Relaxed surfaces of V2BeP (P21/m)

Miller indices refer to the conventional cell with roughly a = 4.6 Å, b = 3.3 Å, c = 6.4 Å, beta = 110.0°. A slab's termination, or an adsorbate's site, needn't be the most stable one. Unless it was free, the lattice is the bulk crystal's, which may come from another functional.

A (11-2) slab (10 Be, 10 P and 20 V atoms), relaxed in r2SCAN:
40
Lattice="5.6432 0 0 0.0189 7.2194 0 0 0 24.172" pbc="T T F"
Be 3.478 1.103 7.21
P 0.581 4.709 7.162
V 2.437 3.336 7.691
V 5.332 6.932 7.69
P 1.489 1.163 7.793
Be 4.234 4.762 7.755
V 5.167 2.552 7.977
V 2.306 6.141 8.018
Be 1.431 2.523 9.519
P 4.202 6.111 9.482
V 3.309 1.133 9.652
V 0.52 4.744 9.663
V 3.229 3.982 10.032
V 0.415 0.361 10.055
P 5.15 2.571 10.288
Be 2.292 6.152 10.303
P 2.299 0.461 11.717
Be 5.158 4.096 11.721
V 1.369 2.662 11.876
V 4.224 6.257 11.863
V 4.13 1.877 12.296
V 1.293 5.502 12.309
Be 0.341 0.443 12.451
P 3.2 4.079 12.455
P 0.348 1.968 13.884
Be 3.225 5.607 13.869
V 2.269 0.558 14.14
V 5.083 4.178 14.117
V 2.19 3.406 14.52
V 4.997 7.015 14.509
Be 4.067 2.016 14.653
P 1.315 5.647 14.69
V 0.331 1.987 16.196
V 3.211 5.618 16.154
P 4.01 3.376 16.379
Be 1.283 6.997 16.417
V 3.061 1.204 16.481
V 0.186 4.827 16.482
Be 2.02 3.437 16.962
P 4.936 7.05 17.01

A (012) slab (10 Be, 10 P and 20 V atoms), relaxed in r2SCAN:
40
Lattice="4.578 0 0 -2.1765 8.8891 0 0 0 24.1975" pbc="T T F"
P 3.537 1.002 7.186
Be 2.425 5.488 7.19
V 3.571 3.316 7.707
V 2.522 7.782 7.687
P 1.254 3.908 7.804
Be 0.168 8.299 7.785
V 1.19 1.499 7.985
V -0.014 5.924 8.034
Be 2.319 3.014 9.522
P 1.187 7.417 9.491
V 3.479 0.93 9.675
V 2.422 5.338 9.657
V -1.079 7.989 10.049
V -0.012 3.552 10.06
P 1.17 1.482 10.304
Be 0.031 5.902 10.317
Be 2.375 0.536 11.737
P 1.254 4.972 11.717
V 2.407 2.88 11.882
V 1.311 7.353 11.873
V -0.006 1.11 12.315
V -1.086 5.525 12.324
Be 0.026 3.454 12.461
P -1.029 7.907 12.481
P 1.232 2.508 13.893
Be 0.194 6.977 13.881
V 2.413 0.438 14.138
V 1.304 4.889 14.148
V 3.5 3.06 14.522
V 2.381 7.541 14.54
Be 0.082 0.976 14.675
P -0.962 5.462 14.707
V 1.211 2.491 16.212
V 0.239 6.955 16.163
P 1.147 0.082 16.393
Be 0.057 4.58 16.413
V 3.409 0.673 16.491
V 2.281 5.097 16.511
P 3.443 2.988 17.011
Be 2.378 7.391 17.008

A (100) slab (6 Be, 6 P and 12 V atoms), relaxed in r2SCAN:
24
Lattice="3.2996 0 0 0 6.3405 0 0 0 26.2245" pbc="T T F"
Be 0.825 3.996 7.212
P 0.825 0.816 7.307
V 2.475 2.38 7.978
V 2.475 5.597 7.97
V 0.825 3.933 9.629
V 0.825 0.801 9.696
Be 2.475 2.376 10.299
P 2.475 5.537 10.343
P 0.825 2.378 11.582
Be 0.825 5.54 11.625
V 2.475 0.775 12.231
V 2.475 3.969 12.246
V 0.825 2.368 13.993
V 0.825 5.515 13.978
P 2.475 0.765 14.643
Be 2.475 3.944 14.599
Be 0.825 0.767 15.925
P 0.825 3.946 15.882
V 2.475 2.342 16.528
V 2.475 5.55 16.596
V 0.825 0.763 18.247
V 0.825 3.886 18.255
P 2.475 2.327 18.918
Be 2.475 5.487 19.013

A (10-1) slab (6 Be, 6 P and 12 V atoms), relaxed in r2SCAN:
24
Lattice="3.2996 0 0 0 6.4213 0 0 0 26.096" pbc="T T F"
P 2.475 4.798 7.191
V 2.475 2.343 7.852
V 0.825 0.022 7.976
Be 0.825 3.972 8.136
Be 2.475 0.731 9.43
V 2.475 4.733 9.722
V 0.825 2.354 9.898
P 0.825 6.325 10.362
P 2.475 3.097 11.505
V 2.475 0.654 11.911
V 0.825 4.702 12.126
Be 0.825 2.242 12.466
Be 2.475 5.464 13.63
V 2.475 3.005 13.97
V 0.825 0.631 14.185
P 0.825 4.609 14.59
P 2.475 1.381 15.734
V 2.475 5.352 16.198
V 0.825 2.973 16.374
Be 0.825 0.554 16.666
Be 2.475 3.734 17.96
V 2.475 1.262 18.12
V 0.825 5.363 18.244
P 0.825 2.909 18.905
